Relaxed structures from a DFT study of a free-standing (110) film of 8 cation layers cut from monoclinic (P21/c) HfO2; with 1 NH3 taken up on each face per 38 Å² cell

They can include metastable forms, forms that only their symmetry keeps from distorting, and reference structures, such as a clean host or a free molecule. Many lattices were held, and may come from another functional. Learned potentials proposed many of the starting structures, and made any amorphous part.

A film (6 H, 16 Hf, 2 N and 32 O atoms), relaxed in r2SCAN+rVV10:
56
Lattice="5.2489 0 0 -0.8223 7.2154 0 0 0 31.5" pbc="T T F"
H 3.616 4.822 7.011
H 2.637 3.598 7.55
N 3.228 4.374 7.834
H 2.654 5.104 8.334
O 0.481 1.992 9.317
O 3.223 2.034 9.315
O 2.112 6.37 9.391
Hf 4.545 3.672 9.609
O -0.558 5.79 9.731
Hf 4.467 0.392 9.842
O 1.051 4.023 10.653
Hf 1.924 2.201 10.913
Hf 1.086 6.019 11.071
O 3.632 3.497 11.311
O 0.66 0.52 11.415
O 3.285 0.537 11.52
O 2.312 5.565 12.812
O -0.312 5.482 12.875
O 1.892 2.673 12.967
Hf 4.558 0.027 13.149
Hf 3.633 3.856 13.329
O 4.518 2.034 13.599
O 1.059 0.317 14.284
Hf 1.088 5.708 14.574
Hf 1.02 2.305 14.764
O 2.857 6.866 14.922
O -0.206 4.068 15.019
O 2.416 4.004 15.075
O 2.306 1.833 16.423
O 4.927 1.768 16.48
O 1.041 6.187 16.577
Hf 3.701 3.532 16.734
Hf 3.633 0.129 16.925
O 3.661 5.519 17.216
O 0.205 3.802 17.898
Hf 1.089 1.98 18.17
Hf 0.164 5.81 18.35
O 2.831 3.162 18.533
O 5.034 0.354 18.625
O 2.41 0.271 18.687
O 1.438 5.299 19.978
O 4.063 5.314 20.083
O 1.088 2.339 20.187
Hf 2.814 7.03 20.427
Hf 2.798 3.634 20.586
O 3.669 1.81 20.847
Hf 0.256 5.442 21.656
O 0.032 0.044 21.766
Hf 0.177 2.161 21.889
O 1.788 6.678 22.108
O 1.499 3.8 22.184
O 4.242 3.842 22.182
H 2.068 0.73 23.165
N 1.494 1.461 23.664
H 2.084 2.239 23.944
H 1.108 1.016 24.489

A film (6 H, 16 Hf, 2 N and 32 O atoms), relaxed in r2SCAN+rVV10:
56
Lattice="5.2489 0 0 -0.8223 7.2154 0 0 0 31.3" pbc="T T F"
H 3.766 5.085 7.003
H 2.963 3.656 7.098
N 3.48 4.345 7.635
H 2.417 5.539 8.596
O 0.529 1.981 9.132
O 3.264 1.992 9.135
O 2.149 6.321 9.158
Hf 4.561 3.677 9.324
O -0.532 5.83 9.592
Hf 4.548 0.426 9.657
O 1.073 4.052 10.44
Hf 1.959 2.237 10.696
Hf 1.056 6.002 10.954
O 3.64 3.525 11.089
O 3.285 0.482 11.289
O 0.674 0.556 11.254
O 2.326 5.559 12.645
O -0.286 5.492 12.659
O 1.914 2.668 12.77
Hf 4.563 0.033 12.953
Hf 3.644 3.846 13.1
O 4.531 2.03 13.396
O 1.066 0.311 14.095
Hf 1.107 5.707 14.399
Hf 1.038 2.305 14.564
O 2.871 6.875 14.733
O -0.191 4.07 14.808
O 2.433 4.001 14.878
O 2.321 1.834 16.229
O 4.944 1.775 16.284
O 1.063 6.188 16.392
Hf 3.717 3.537 16.532
Hf 3.652 0.136 16.736
O 3.682 5.525 17.018
O 0.22 3.808 17.702
Hf 1.105 1.988 17.974
Hf 0.178 5.814 18.161
O 2.847 3.168 18.335
O 5.05 0.36 18.431
O 2.425 0.277 18.497
O 1.453 5.303 19.786
O 4.078 5.32 19.89
O 1.104 2.347 19.992
Hf 2.829 7.036 20.235
Hf 2.814 3.638 20.39
O 3.685 1.816 20.655
Hf 0.272 5.446 21.465
O 0.051 0.051 21.571
Hf 0.194 2.167 21.696
O 1.806 6.682 21.916
O 1.517 3.805 21.99
O 4.258 3.848 21.989
H 2.087 0.737 22.973
N 1.514 1.468 23.47
H 2.104 2.247 23.747
H 1.13 1.025 24.297
